Relaxed structures from a DFT study of interstitial Ni at the threading screw (c-type) dislocation in GaN (P63mc)

They can include metastable forms and reference structures, such as a clean host or a free molecule. Learned potentials proposed many of the starting structures, and made any amorphous part.

The defect in the dipole's cell (Ga336N336Ni, charge -2, net moment 0.1 μB), relaxed in r2SCAN:
673
Lattice="17.5781 -19.2567 2.5678 20.6375 19.2567 -2.5087 0 0 10.3674" pbc="T T T"
N 16.974 10.521 -1.36
N 15.391 13.279 -1.434
N 20.15 10.539 -1.251
N 23.316 10.565 -1.295
N 24.895 13.339 -1.282
N 18.567 13.287 -1.215
N 21.728 13.319 -1.164
N 20.127 16.075 -0.959
N 23.293 16.096 -0.989
Ga 13.753 8.689 -0.939
Ga 26.511 8.757 -0.855
Ga 15.35 11.439 -0.831
Ga 15.348 5.943 -0.67
Ga 24.922 5.992 -0.654
Ga 16.945 8.693 -0.699
Ga 23.33 8.729 -0.655
Ga 24.921 11.489 -0.717
Ga 20.141 8.707 -0.601
Ga 18.544 11.442 -0.636
Ga 21.733 11.467 -0.597
Ga 16.952 14.179 -0.615
Ga 18.546 5.957 -0.514
Ga 21.739 5.972 -0.508
Ga 20.131 14.205 -0.472
Ga 23.32 14.226 -0.506
Ga 16.959 3.21 -0.332
Ga 20.152 3.221 -0.28
Ga 23.336 3.237 -0.342
Ga 18.522 16.945 -0.261
N 4.242 3.239 -0.247
Ga 21.704 16.965 -0.227
Ga 12.198 0.466 0.025
Ga 15.388 0.469 -0.007
Ga 18.575 0.471 0.001
Ga 21.752 0.48 0.003
N 7.486 3.226 0.053
N 9.259 0.387 0.235
Ga 2.629 2.287 0.241
N 32.878 3.273 0.166
Ga 23.388 -2.267 0.354
Ga 5.822 2.285 0.355
Ga 34.486 2.267 0.443
Ga 13.828 -2.275 0.49
Ga 26.567 -2.257 0.549
N 9.048 5.94 0.489
N 31.246 5.985 0.558
Ga 24.979 -5.029 0.749
Ga 31.289 2.25 0.701
N 10.618 8.683 0.673
N 8.945 -3.134 0.788
N 10.734 3.21 0.794
N 29.608 3.231 0.772
N 29.661 8.746 0.782
N 7.429 -5.909 0.937
Ga 12.246 -5.008 0.926
Ga 10.634 -2.233 0.947
Ga 9.047 2.383 0.861
Ga 7.391 5.025 0.866
Ga 32.895 5.054 0.949
N 12.224 5.933 0.956
N 28.072 5.98 0.996
N 13.796 8.678 1.016
Ga 28.147 -5.04 1.125
N 31.411 -3.196 1.061
Ga 8.982 7.766 1.134
N 26.487 8.742 1.099
N 15.396 11.413 1.121
Ga 10.652 -7.75 1.172
N 24.9 11.502 1.237
N 5.811 -3.157 1.324
N 15.377 5.91 1.287
N 24.913 5.954 1.301
N 16.97 8.671 1.255
N 23.32 8.719 1.299
N 18.57 11.428 1.316
N 17.012 14.142 1.336
Ga 29.743 -7.803 1.408
Ga 9.063 -4.97 1.38
Ga 29.724 -2.285 1.395
N 13.806 3.13 1.431
N 26.519 3.164 1.365
Ga 10.582 5.018 1.378
Ga 29.723 5.037 1.412
N 18.559 5.924 1.44
N 21.74 5.94 1.447
N 20.149 8.69 1.352
N 21.732 11.474 1.356
N 23.311 14.255 1.448
Ga 7.476 -7.753 1.523
N 34.564 -3.214 1.457
Ga 12.164 7.774 1.517
N 20.147 14.226 1.482
Ga 31.335 -5.05 1.628
N 28.246 0.339 1.621
N 16.98 3.16 1.625
N 23.345 3.179 1.615
Ga 28.117 7.818 1.593
Ga 13.758 10.518 1.615
N 7.161 -0.367 1.669
N 20.162 3.175 1.675
Ga 26.524 10.575 1.74
N 18.558 16.98 1.696
N 21.717 17.003 1.727
Ga 5.874 -5.021 1.797
N 4.162 -0.387 1.811
N 32.947 -0.437 1.837
Ga 26.542 5.046 1.848
Ga 15.35 7.771 1.823
Ga 15.371 13.233 1.793
Ga 7.396 -2.247 1.897
N 1.027 -0.409 1.857
N 29.524 -0.367 1.938
N 36.09 -0.422 1.912
N 15.416 0.392 1.949
N 24.97 0.406 1.922
Ga 28.178 2.284 1.862
Ga 13.754 5.02 1.857
Ga 24.937 7.808 1.869
Ga 16.955 10.511 1.871
Ga 23.339 10.557 1.935
Ga 24.929 13.324 1.947
N 12.251 0.281 1.982
N 18.592 0.417 1.956
N 21.776 0.422 1.959
Ga 18.55 7.781 1.989
Ga 21.748 7.795 2.005
Ga 20.153 10.527 1.982
Ga 18.568 13.243 2.021
Ga 32.946 -2.35 2.069
Ga 12.232 2.216 2.051
Ga 16.955 5.035 2.089
Ga 23.349 5.053 2.092
Ga 21.74 13.297 2.066
Ga 4.247 -2.275 2.193
N 2.613 2.352 2.197
Ga 20.153 5.045 2.16
Ga 23.321 16.06 2.24
N 15.412 -16.014 2.341
N 18.611 -16.019 2.266
N 17.019 -2.335 2.28
N 20.208 -2.326 2.252
N 23.404 -2.331 2.314
Ga 8.806 0.348 2.312
Ga 15.385 2.287 2.313
Ga 24.961 2.306 2.275
N 5.797 2.381 2.304
Ga 20.135 16.036 2.27
N 13.84 -2.36 2.441
Ga 18.571 2.298 2.392
Ga 21.763 2.305 2.39
N 34.449 2.342 2.406
N 17.006 -13.28 2.531
N 20.209 -13.285 2.52
N 18.615 -5.067 2.485
N 21.807 -5.068 2.519
N 26.624 -2.389 2.525
N 18.61 -10.544 2.62
N 17.016 -7.803 2.644
N 20.211 -7.807 2.616
N 15.422 -5.074 2.596
Ga 31.358 0.392 2.597
Ga 2.598 0.463 2.596
Ga 5.715 0.476 2.589
N 13.811 -13.256 2.718
N 23.418 -13.298 2.688
N 21.811 -10.552 2.682
N 15.413 -10.533 2.717
N 23.406 -7.815 2.74
N 24.995 -5.076 2.705
Ga 17.008 -0.451 2.699
Ga 26.56 -0.468 2.676
Ga 20.186 -0.445 2.694
Ga 23.373 -0.439 2.709
Ga 34.501 0.435 2.666
Ga 37.657 0.451 2.672
Ga 17.018 -16.973 2.821
N 13.817 -7.802 2.821
Ga 13.847 -0.458 2.759
N 8.957 2.271 2.817
N 31.246 2.284 2.787
N 7.418 5.057 2.819
N 25.007 -10.572 2.901
N 12.234 -5.082 2.878
N 10.679 -2.418 2.907
N 32.845 5.072 2.897
N 12.207 -10.518 2.957
N 26.585 -7.847 3.003
Ga 18.618 -3.198 2.976
Ga 21.799 -3.194 2.998
Ga 4.196 3.211 2.981
Ga 18.606 -14.221 3.078
N 10.612 -7.758 3.129
N 28.161 -5.172 3.075
Ga 15.447 -3.204 3.075
Ga 24.982 -3.189 3.148
Ga 10.718 -0.53 3.113
N 9.027 7.759 3.092
Ga 15.423 -14.22 3.17
Ga 21.788 -14.225 3.151
Ga 20.199 -11.468 3.248
Ga 17.03 -5.953 3.213
Ga 20.207 -5.952 3.178
Ga 17.018 -11.465 3.263
Ga 18.614 -8.71 3.266
Ga 21.792 -8.714 3.318
Ga 23.38 -5.956 3.29
N 9.011 -4.983 3.341
N 29.829 -2.691 3.306
Ga 7.372 3.177 3.267
Ga 32.841 3.177 3.325
N 10.627 4.971 3.339
Ga 23.378 -11.48 3.397
Ga 13.838 -11.446 3.435
Ga 15.435 -8.705 3.367
N 29.784 -7.834 3.364
Ga 13.856 -5.962 3.403
Ga 12.303 -3.231 3.377
N 29.657 5.007 3.37
Ga 24.961 -8.738 3.52
N 7.434 -7.744 3.48
N 12.207 7.744 3.475
N 28.076 7.802 3.546
Ga 12.242 -8.689 3.605
Ga 26.525 -6.009 3.568
N 31.414 -5.133 3.575
Ga 28.11 -3.354 3.617
N 13.794 10.514 3.572
Ga 10.656 -11.451 3.738
Ga 10.656 -5.921 3.748
Ga 8.978 5.919 3.715
N 26.49 10.572 3.693
N 15.383 13.283 3.748
Ga 28.147 -8.735 3.839
N 5.845 -4.974 3.754
N 28.004 2.25 3.827
N 13.801 4.982 3.815
N 26.476 5.037 3.802
Ga 31.291 5.954 3.787
N 15.382 7.756 3.778
N 24.904 7.802 3.823
N 16.972 10.524 3.824
Ga 9.066 -8.681 3.935
N 7.426 -2.167 3.856
Ga 29.532 -0.918 3.859
N 18.56 7.773 3.942
Ga 10.572 8.687 3.901
N 20.149 10.541 3.935
N 23.318 10.561 3.889
N 24.896 13.333 3.901
Ga 29.745 -5.999 3.979
Ga 9.079 -3.156 3.993
N 33.07 -2.469 3.996
N 12.246 2.176 3.995
Ga 10.566 3.137 3.99
Ga 29.705 3.158 4.022
N 16.974 5.008 4.044
N 23.317 5.036 4.045
N 21.735 7.789 3.958
Ga 29.705 8.732 4.009
N 18.557 13.294 3.975
N 21.725 13.321 4.02
N 4.253 -2.23 4.149
N 20.148 5.024 4.113
Ga 7.478 -5.92 4.165
N 24.89 2.276 4.227
Ga 12.156 5.925 4.184
Ga 28.12 5.967 4.208
Ga 13.752 8.689 4.245
N 20.113 16.083 4.225
N 23.288 16.095 4.196
Ga 31.365 -3.319 4.297
N 15.39 2.246 4.267
N 18.566 2.264 4.346
N 21.736 2.274 4.343
Ga 26.525 8.734 4.324
N 31.302 -0.352 4.356
Ga 15.347 11.442 4.351
Ga 5.894 -3.17 4.549
N 2.639 0.503 4.548
N 5.843 0.536 4.521
Ga 15.348 5.943 4.514
Ga 24.934 5.982 4.529
Ga 16.945 8.694 4.485
Ga 23.335 8.725 4.528
Ga 24.925 11.481 4.465
N 20.156 -0.483 4.648
N 26.353 -0.521 4.629
N 34.492 0.481 4.616
N 37.669 0.493 4.627
Ga 26.527 3.246 4.59
Ga 20.142 8.708 4.583
Ga 18.541 11.445 4.551
Ga 21.734 11.468 4.586
Ga 16.936 14.187 4.582
Ga 34.582 -3.338 4.709
N 13.778 -0.507 4.714
N 16.979 -0.489 4.654
N 23.302 -0.486 4.66
Ga 13.747 3.196 4.654
Ga 18.547 5.958 4.669
Ga 21.742 5.972 4.676
Ga 20.125 14.211 4.712
Ga 23.319 14.225 4.678
N 17.003 -16.916 4.78
Ga 27.97 0.49 4.807
Ga 23.339 3.237 4.84
N 18.599 -3.225 4.931
Ga 33.048 -0.735 4.926
Ga 7.501 -0.402 4.908
N 4.238 3.24 4.938
Ga 16.959 3.21 4.852
Ga 20.152 3.222 4.903
Ga 18.501 16.962 4.917
N 18.6 -14.174 5.033
N 15.395 -3.228 5.03
N 21.798 -3.228 4.954
Ga 4.252 -0.446 5.045
Ga 21.695 16.967 4.958
N 15.404 -14.179 5.126
N 21.795 -14.168 5.104
N 20.209 -5.966 5.132
N 24.996 -3.239 5.108
Ga 1.05 -0.46 5.087
Ga 36.082 -0.473 5.145
N 10.461 -0.404 5.093
N 17.004 -11.439 5.216
N 20.204 -11.44 5.201
N 18.608 -8.702 5.219
N 17.006 -5.962 5.167
N 23.408 -5.976 5.246
Ga 12.197 0.466 5.209
Ga 15.385 0.469 5.177
Ga 18.569 0.471 5.185
Ga 21.737 0.481 5.188
Ga 24.874 0.504 5.151
N 7.485 3.228 5.237
N 15.406 -8.695 5.32
N 21.809 -8.711 5.272
N 12.167 -3.198 5.34
N 32.796 3.329 5.306
N 23.404 -11.457 5.351
N 13.805 -11.433 5.388
N 13.797 -5.953 5.359
N 9.257 0.387 5.419
Ga 2.622 2.289 5.424
Ga 18.594 -16.051 5.495
N 25.004 -8.735 5.476
N 26.596 -5.995 5.527
Ga 17.009 -2.28 5.509
Ga 20.195 -2.278 5.481
Ga 23.377 -2.269 5.541
Ga 5.82 2.287 5.538
Ga 15.409 -16.063 5.576
N 12.2 -8.688 5.561
N 28.193 -3.246 5.58
Ga 34.402 2.288 5.622
Ga 20.19 -13.297 5.75
N 10.61 -11.452 5.696
N 10.591 -5.923 5.708
Ga 18.613 -5.031 5.716
Ga 21.796 -5.032 5.749
Ga 13.826 -2.277 5.674
Ga 26.547 -2.255 5.737
N 9.048 5.946 5.674
N 31.226 6.019 5.746
Ga 17.009 -13.3 5.761
N 28.194 -8.745 5.797
Ga 20.204 -7.788 5.847
Ga 15.428 -5.03 5.826
Ga 13.832 -13.295 5.938
Ga 23.373 -13.308 5.916
Ga 15.426 -10.537 5.945
Ga 18.607 -10.543 5.851
Ga 21.79 -10.547 5.913
N 9.021 -8.687 5.891
Ga 17.021 -7.784 5.875
N 29.782 -5.982 5.938
Ga 24.972 -5.032 5.934
N 10.62 8.696 5.858
Ga 23.386 -7.795 5.97
N 8.944 -3.138 5.972
Ga 30.85 0.404 5.997
Ga 9.046 2.385 6.045
N 10.733 3.213 5.978
N 29.499 3.367 5.973
Ga 7.391 5.028 6.05
N 29.651 8.762 5.965
Ga 24.974 -10.566 6.132
Ga 13.835 -7.779 6.051
N 7.429 -5.916 6.121
Ga 12.244 -5.012 6.109
Ga 10.632 -2.235 6.131
Ga 32.898 5.107 6.121
N 12.223 5.939 6.14
Ga 12.24 -10.532 6.183
Ga 26.56 -7.809 6.238
N 31.343 -3.194 6.237
N 28.014 6.041 6.158
N 13.795 8.69 6.2
Ga 28.13 -5.046 6.32
Ga 31.245 2.628 6.333
Ga 8.986 7.774 6.318
N 26.466 8.766 6.277
N 15.392 11.437 6.305
Ga 10.651 -7.757 6.355
N 16.967 8.681 6.439
N 24.892 11.511 6.419
N 5.809 -3.159 6.508
N 26.481 3.192 6.544
N 15.375 5.915 6.47
N 24.896 5.967 6.483
N 20.141 8.701 6.536
N 23.311 8.726 6.481
N 18.558 11.454 6.502
N 21.726 11.479 6.539
N 16.983 14.214 6.532
Ga 29.738 -7.807 6.592
Ga 9.062 -4.974 6.564
Ga 29.657 -2.325 6.641
N 13.806 3.133 6.615
Ga 10.582 5.021 6.561
Ga 29.657 5.153 6.61
N 18.555 5.929 6.623
N 21.731 5.947 6.63
N 23.307 14.257 6.631
Ga 7.478 -7.76 6.707
N 34.523 -3.204 6.665
Ga 12.165 7.78 6.7
N 20.142 14.233 6.664
Ga 31.324 -5.05 6.798
N 28.105 0.367 6.765
N 16.978 3.163 6.809
N 23.33 3.187 6.796
Ga 28.093 7.856 6.777
Ga 13.758 10.531 6.799
N 7.158 -0.369 6.853
N 32.875 -0.439 6.893
N 20.157 3.178 6.858
Ga 26.515 10.59 6.923
N 18.562 16.995 6.869
N 21.715 17.003 6.911
Ga 5.874 -5.024 6.98
N 1.012 -0.406 7.042
N 4.157 -0.388 6.995
N 29.367 -0.377 6.974
Ga 13.753 5.023 7.041
Ga 26.523 5.069 7.036
Ga 15.349 7.777 7.006
Ga 15.365 13.26 6.982
Ga 7.394 -2.249 7.081
N 36.043 -0.398 7.101
N 15.415 0.394 7.133
N 18.59 0.418 7.141
N 21.77 0.425 7.144
N 24.955 0.419 7.113
Ga 28.13 2.324 7.065
Ga 24.928 7.819 7.053
Ga 16.95 10.523 7.054
Ga 23.333 10.563 7.118
Ga 24.925 13.329 7.13
N 12.25 0.283 7.165
Ga 12.232 2.218 7.235
Ga 18.546 7.786 7.172
Ga 21.74 7.802 7.188
Ga 20.143 10.54 7.164
Ga 18.546 13.279 7.201
Ga 21.733 13.301 7.249
Ga 32.886 -2.301 7.273
Ga 16.952 5.038 7.273
Ga 20.149 5.049 7.344
Ga 23.339 5.06 7.275
Ga 4.244 -2.276 7.377
N 20.21 -2.325 7.437
N 2.611 2.352 7.38
Ga 23.32 16.061 7.422
N 15.374 -16.027 7.534
N 18.598 -16.022 7.451
N 17.02 -2.334 7.464
N 23.411 -2.326 7.5
Ga 8.803 0.348 7.495
Ga 15.384 2.288 7.497
Ga 24.943 2.319 7.461
N 5.796 2.38 7.487
Ga 20.127 16.039 7.451
N 13.84 -2.359 7.625
Ga 18.568 2.299 7.576
Ga 21.757 2.308 7.574
N 34.426 2.384 7.581
N 17 -13.284 7.715
N 20.207 -13.285 7.704
N 18.618 -5.066 7.669
N 21.813 -5.066 7.704
N 26.642 -2.344 7.717
N 18.61 -10.545 7.804
N 17.018 -7.801 7.827
N 20.214 -7.806 7.8
N 15.424 -5.073 7.779
Ga 2.591 0.462 7.779
Ga 5.712 0.475 7.772
N 23.42 -13.293 7.872
N 13.814 -13.238 7.891
N 15.416 -10.527 7.897
N 21.813 -10.549 7.867
N 23.412 -7.807 7.924
N 25.009 -5.06 7.889
Ga 13.846 -0.456 7.942
Ga 17.007 -0.45 7.883
Ga 20.184 -0.444 7.879
Ga 23.368 -0.434 7.893
Ga 26.555 -0.434 7.886
Ga 34.409 0.454 7.857
Ga 37.634 0.454 7.855
Ga 16.998 -16.972 8.006
N 13.818 -7.799 8.004
N 8.957 2.271 8.001
N 7.419 5.058 8.003
N 25.014 -10.557 8.087
N 12.206 -10.509 8.139
N 12.235 -5.08 8.061
N 10.679 -2.417 8.091
Ni 31.815 0.871 8.068
N 32.876 5.168 8.075
N 26.604 -7.805 8.193
Ga 18.62 -3.197 8.16
Ga 21.806 -3.191 8.182
N 31.178 2.704 8.244
Ga 4.195 3.21 8.164
Ga 18.603 -14.221 8.262
Ga 21.789 -14.222 8.335
N 10.611 -7.753 8.311
N 28.209 -5.05 8.28
Ga 15.447 -3.203 8.258
Ga 25.007 -3.174 8.329
Ga 10.717 -0.529 8.296
N 9.03 7.762 8.276
Ga 15.414 -14.22 8.353
Ga 17.017 -11.465 8.445
Ga 20.201 -11.467 8.431
Ga 18.616 -8.709 8.449
Ga 17.033 -5.951 8.396
Ga 20.211 -5.951 8.362
Ga 15.438 -8.7 8.549
Ga 21.798 -8.71 8.501
N 29.788 -7.804 8.549
Ga 23.393 -5.947 8.474
N 9.01 -4.981 8.524
Ga 7.372 3.177 8.45
N 10.628 4.972 8.522
Ga 23.383 -11.472 8.581
Ga 13.841 -11.431 8.617
Ga 13.857 -5.959 8.586
Ga 12.304 -3.229 8.56
N 29.945 -2.395 8.599
Ga 32.916 3.31 8.596
N 29.597 5.155 8.559
Ga 24.976 -8.716 8.703
N 7.43 -7.737 8.663
Ga 26.566 -5.95 8.749
N 12.208 7.746 8.658
N 28.053 7.851 8.732
Ga 12.243 -8.68 8.788
N 31.419 -5.074 8.754
Ga 28.222 -3.197 8.833
N 13.797 10.515 8.754
Ga 10.652 -11.422 8.926
Ga 10.656 -5.917 8.932
N 5.842 -4.972 8.938
Ga 8.979 5.92 8.898
N 26.483 10.59 8.878
Ga 28.154 -8.719 9.024
N 7.426 -2.167 9.039
Ga 29.925 -0.457 8.972
N 27.983 2.302 9.003
N 13.801 4.982 8.998
N 26.463 5.063 8.993
Ga 31.29 5.989 8.966
N 15.383 7.755 8.961
N 24.897 7.813 9.008
Ga 9.062 -8.669 9.12
N 18.56 7.772 9.125
N 21.732 7.79 9.141
Ga 10.574 8.689 9.085
Ga 29.758 -5.965 9.163
Ga 9.08 -3.154 9.176
N 33.009 -2.243 9.224
N 12.247 2.177 9.178
Ga 10.567 3.137 9.173
Ga 29.617 3.319 9.196
N 16.973 5.008 9.227
N 23.311 5.038 9.229
Ga 29.701 8.748 9.193
Ga 7.477 -5.915 9.349
N 4.253 -2.23 9.332
N 20.147 5.023 9.297
N 24.884 2.282 9.414
Ga 12.156 5.925 9.367
Ga 28.086 6.03 9.409
Ga 31.396 -3.269 9.496
N 15.39 2.246 9.45
N 18.567 2.264 9.53
N 21.736 2.273 9.528
Ga 5.894 -3.169 9.733
N 2.645 0.503 9.73
N 5.846 0.535 9.704
N 16.982 -0.488 9.838
N 20.166 -0.482 9.833
N 23.328 -0.481 9.845
N 26.436 -0.49 9.848
N 34.539 0.5 9.825
N 37.686 0.497 9.808
Ga 13.747 3.196 9.838
Ga 26.515 3.255 9.772
Ga 34.53 -3.23 9.876
N 13.78 -0.506 9.898
N 17 -16.911 9.962
Ga 28.102 0.471 10.005
N 31.372 0.54 9.955
N 18.603 -3.223 10.114
N 21.805 -3.225 10.138
Ga 7.503 -0.402 10.091
N 18.603 -14.172 10.216
N 15.397 -3.225 10.214
Ga 32.916 -0.471 10.229
Ga 4.255 -0.447 10.228
N 15.409 -14.164 10.308
N 21.797 -14.168 10.288
N 17.01 -5.957 10.35
N 20.212 -5.963 10.315
N 25.012 -3.231 10.289
Ga 1.058 -0.46 10.268
Ga 36.098 -0.477 10.317
N 10.462 -0.403 10.276
Ga 24.912 0.505 10.329
N 17.009 -11.433 10.399
N 20.207 -11.438 10.384
N 18.611 -8.699 10.402
N 23.415 -5.972 10.43
N 23.406 -11.455 10.534
N 15.412 -8.683 10.502
N 21.812 -8.708 10.455
N 13.799 -5.947 10.542
N 12.168 -3.195 10.523
N 13.818 -11.398 10.57
Ga 15.413 -16.053 10.749
Ga 18.595 -16.05 10.678
N 12.203 -8.675 10.744
N 25.01 -8.729 10.658
N 26.611 -5.979 10.704
Ga 17.012 -2.279 10.693
Ga 20.2 -2.277 10.664
N 28.243 -3.209 10.775
Ga 17.016 -13.295 10.944
Ga 20.192 -13.297 10.933
N 10.611 -11.417 10.882
N 10.592 -5.917 10.891
Ga 18.616 -5.028 10.899
Ga 21.8 -5.03 10.932
Ga 18.611 -10.539 11.034
N 28.2 -8.739 10.98
Ga 20.207 -7.785 11.03
Ga 15.431 -5.027 11.01
Ga 23.374 -13.308 11.098
Ga 13.86 -13.248 11.13
Ga 15.438 -10.52 11.131
Ga 21.792 -10.546 11.096
N 9.02 -8.671 11.075
Ga 17.026 -7.777 11.059
N 29.801 -5.973 11.12
Ga 13.839 -7.772 11.235
Ga 23.389 -7.793 11.153
Ga 24.976 -10.564 11.314
Ga 12.245 -10.515 11.369
Ga 26.564 -7.803 11.416
